Relaxed surfaces of Sr3AgBrF3H (Imm2)

Miller indices refer to the conventional cell with roughly a = 4.1 Å, b = 4.1 Å, c = 22.5 Å. A slab's termination, or an adsorbate's site, needn't be the most stable one. Unless it was free, the lattice is the bulk crystal's, which may come from another functional.

A (001) slab (1 Ag, 1 Br, 3 F, 1 H and 3 Sr atoms), relaxed in r2SCAN with the first 5 atoms held:
9
Lattice="4.0946 0 0 0 4.1002 0 0 0 24.1884" pbc="T T F"
F 2.047 0 10.848
F 0 2.05 10.845
Sr 0 0 12.261
H 2.047 0 13.725
F 0 2.05 13.712
Ag 0 0 7.668
Sr 2.047 2.05 9.439
Sr 2.047 2.05 15.139
Br 0 0 16.495

A (017) slab (5 Ag, 5 Br, 15 F, 5 H and 15 Sr atoms), relaxed in r2SCAN with the first 15 atoms held:
45
Lattice="4.1002 0 0 -2.0501 18.146 0 0 0 27.7107" pbc="T T F"
Br 0 12.286 12.157
Sr 2.05 9.834 12.337
F 2.05 7.35 12.476
F 2.05 2.357 12.723
Ag 2.05 15.34 12.751
Sr 0 18.012 12.853
H 0 5.74 13.741
Sr 0 3.226 13.841
F 0 0.742 13.981
Br 0 9.053 14.668
Sr 2.05 6.601 14.849
F 2.05 4.116 14.987
F 0 17.27 15.235
Ag 2.05 12.107 15.263
Sr 0 14.778 15.364
Ag 0 3.778 7.623
F 2.05 8.776 7.76
Sr 2.05 6.386 8.018
H 0 12.23 8.631
Sr 0 9.794 8.855
F 0 7.212 8.954
Sr 2.05 13.183 9.83
Br 0 15.498 9.84
F 2.05 10.605 9.973
Ag 0 0.399 10.14
F 2.05 5.588 10.255
Sr 2.05 3.052 10.372
H 0 8.956 11.169
Sr 0 6.479 11.399
F 0 3.983 11.459
H 0 2.478 16.273
Sr 2.05 18.102 16.284
F 2.05 15.682 16.568
Br 0 5.719 17.222
Sr 2.05 3.374 17.35
F 2.05 0.868 17.456
Ag 2.05 9.006 17.827
F 0 14.052 17.753
Sr 0 11.505 17.928
Sr 2.05 14.811 18.849
H 2.05 17.408 18.796
F 2.05 12.448 19.044
Sr 2.05 0.056 19.676
Br 0 2.421 19.865
F 0 15.861 19.977

A (107) slab (5 Ag, 5 Br, 15 F, 5 H and 15 Sr atoms), relaxed in r2SCAN with the first 15 atoms held:
45
Lattice="4.0946 0 0 2.0473 18.1615 0 0 0 27.7248" pbc="T T F"
Br 2.047 15.579 12.157
Sr 4.095 18.033 12.338
H 2.047 2.351 12.486
F 2.047 7.354 12.726
Ag 4.095 12.523 12.751
Sr 2.047 9.85 12.853
F 4.095 3.978 13.733
Sr 4.095 6.488 13.842
F 4.095 8.975 13.98
Br 4.095 0.657 14.67
Sr 2.047 3.111 14.851
H 2.047 5.591 14.999
F 2.047 10.594 15.239
Ag 4.095 15.763 15.264
Sr 2.047 13.089 15.366
Ag 4.095 5.909 7.613
F 2.047 0.908 7.746
Sr 2.047 3.304 8.016
F 2.047 15.661 8.705
Sr 2.047 18.06 8.862
F 4.095 2.479 8.953
Br 2.047 12.369 9.81
Sr 4.095 14.696 9.797
H 4.095 17.265 9.978
Ag 4.095 9.31 10.139
F 2.047 4.112 10.251
Sr 2.047 6.653 10.372
F 4.095 0.753 11.172
Sr 4.095 3.222 11.399
F 4.095 5.724 11.458
F 4.095 7.256 16.265
Sr 4.095 9.769 16.29
F 4.095 12.196 16.558
Br 4.095 4.001 17.215
Sr 2.047 6.351 17.346
H 2.047 8.856 17.478
Ag 2.047 0.721 17.825
F 2.047 13.804 17.767
Sr 2.047 16.376 17.919
F 4.095 10.479 18.777
Sr 4.095 13.076 18.849
F 4.095 15.437 19.019
Sr 2.047 9.648 19.688
Br 4.095 7.288 19.854
H 2.047 12.021 20.116
